Relaxed surfaces of In3Pd2 (P-3m1)

Miller indices refer to the conventional cell with roughly a = 4.6 Å, c = 5.5 Å. A slab's termination, or an adsorbate's site, needn't be the most stable one. Unless it was free, the lattice is the bulk crystal's, which may come from another functional.

A (01-11) slab (9 In and 6 Pd atoms), relaxed in RPBE:
15
Lattice="4.6746 0 0 -2.3373 6.947 0 0 0 22.9611" pbc="T T F"
In 2.337 3.969 7.354
Pd 0 5.543 7.762
In 0 0.159 7.942
Pd 2.337 1.503 8.791
In 0 3.171 9.239
In 0 6.139 10.475
Pd 0 0.879 10.87
In 2.337 2.359 11.481
Pd 0 3.839 12.091
In 2.337 5.526 12.487
In 0 1.548 13.722
Pd 2.337 3.215 14.17
In 0 4.559 15.019
Pd 2.337 6.122 15.2
In 2.337 0.75 15.607

A (01-11) slab with C added as an adsorbate (1 C, 18 In and 12 Pd atoms), relaxed in RPBE with the first 18 atoms held:
31
Lattice="2.3373 6.947 0 -9.3493 0 0 0 0 22.9611" pbc="T T F"
In -7.012 3.969 6.104
In -2.337 3.969 6.104
Pd -4.675 5.543 6.512
Pd 0 5.543 6.512
In -4.675 0.159 6.692
In 0 0.159 6.692
Pd -7.012 1.503 7.541
Pd -2.337 1.503 7.541
In -4.675 3.171 7.989
In 0 3.171 7.989
In -4.675 6.139 9.225
In 0 6.139 9.225
Pd -4.675 0.879 9.62
Pd 0 0.879 9.62
In -7.012 2.359 10.231
In -2.337 2.359 10.231
Pd -4.675 3.839 10.841
Pd 0 3.839 10.841
In -7.01 5.496 11.239
In -2.348 5.528 11.258
In 0.01 1.58 12.407
In -4.658 1.526 12.473
Pd -6.952 3.159 12.897
Pd -2.359 3.213 12.907
In -4.587 4.558 13.833
In -0.087 4.594 13.754
Pd -7.013 5.786 14.02
Pd -2.343 6.228 14.019
C 0.009 0.783 14.553
In -7.055 0.857 14.575
In -2.282 0.875 14.582

A (01-11) slab with C added as an adsorbate (1 C, 18 In and 12 Pd atoms), relaxed in RPBE with the first 18 atoms held:
31
Lattice="2.3373 6.947 0 -9.3493 0 0 0 0 22.9611" pbc="T T F"
In -7.012 3.969 6.104
In -2.337 3.969 6.104
Pd -4.675 5.543 6.512
Pd 0 5.543 6.512
In -4.675 0.159 6.692
In 0 0.159 6.692
Pd -7.012 1.503 7.541
Pd -2.337 1.503 7.541
In -4.675 3.171 7.989
In 0 3.171 7.989
In -4.675 6.139 9.225
In 0 6.139 9.225
Pd -4.675 0.879 9.62
Pd 0 0.879 9.62
In -7.012 2.359 10.231
In -2.337 2.359 10.231
Pd -4.675 3.839 10.841
Pd 0 3.839 10.841
In -2.321 5.501 11.183
In -7.065 5.552 11.263
In -4.649 1.497 12.455
In 0.062 1.63 12.499
Pd -6.935 3.204 12.898
Pd -2.326 3.227 13.028
In -4.706 4.683 13.575
Pd -2.271 6.01 13.981
Pd -6.881 6.253 13.983
In -2.292 0.607 14.292
In -6.896 0.793 14.399
C -1.488 4.268 14.445
In 0.717 4.332 14.735

A (01-11) slab with CH3 added as an adsorbate (1 C, 3 H, 18 In and 12 Pd atoms), relaxed in RPBE with the first 18 atoms held:
34
Lattice="2.3373 6.947 0 -9.3493 0 0 0 0 22.9611" pbc="T T F"
In -7.012 3.969 6.104
In -2.337 3.969 6.104
Pd -4.675 5.543 6.512
Pd 0 5.543 6.512
In -4.675 0.159 6.692
In 0 0.159 6.692
Pd -7.012 1.503 7.541
Pd -2.337 1.503 7.541
In -4.675 3.171 7.989
In 0 3.171 7.989
In -4.675 6.139 9.225
In 0 6.139 9.225
Pd -4.675 0.879 9.62
Pd 0 0.879 9.62
In -7.012 2.359 10.231
In -2.337 2.359 10.231
Pd -4.675 3.839 10.841
Pd 0 3.839 10.841
In -7.024 5.529 11.212
In -2.333 5.529 11.212
In -4.757 1.58 12.514
In 0.102 1.556 12.499
Pd -2.338 3.241 12.898
Pd -7.001 3.262 12.896
In -4.672 4.679 13.715
In -0.002 4.558 13.769
Pd -7.045 6.143 13.905
Pd -2.31 6.148 13.899
In -2.332 0.798 14.272
In -7.005 0.885 14.602
C -7.021 1.274 16.789
H -7.91 1.869 17.034
H -6.117 1.838 17.053
H -7.043 0.325 17.337

A (01-11) slab with CH3 added as an adsorbate (1 C, 3 H, 18 In and 12 Pd atoms), relaxed in RPBE with the first 18 atoms held:
34
Lattice="2.3373 6.947 0 -9.3493 0 0 0 0 22.9611" pbc="T T F"
In -7.012 3.969 6.104
In -2.337 3.969 6.104
Pd -4.675 5.543 6.512
Pd 0 5.543 6.512
In -4.675 0.159 6.692
In 0 0.159 6.692
Pd -7.012 1.503 7.541
Pd -2.337 1.503 7.541
In -4.675 3.171 7.989
In 0 3.171 7.989
In -4.675 6.139 9.225
In 0 6.139 9.225
Pd -4.675 0.879 9.62
Pd 0 0.879 9.62
In -7.012 2.359 10.231
In -2.337 2.359 10.231
Pd -4.675 3.839 10.841
Pd 0 3.839 10.841
In -2.337 5.523 11.209
In -7.016 5.578 11.331
In -4.657 1.548 12.463
In 0.004 1.508 12.48
Pd -7.007 3.212 12.884
Pd -2.312 3.231 12.929
In -4.672 4.61 13.7
In 0.025 4.616 13.698
Pd -2.324 6.146 13.919
Pd -6.994 6.13 14.303
In -7.001 0.808 14.375
In -2.319 0.813 14.389
C -6.957 5.632 16.417
H -7.03 4.543 16.506
H -6.024 5.982 16.873
H 1.54 6.107 16.916
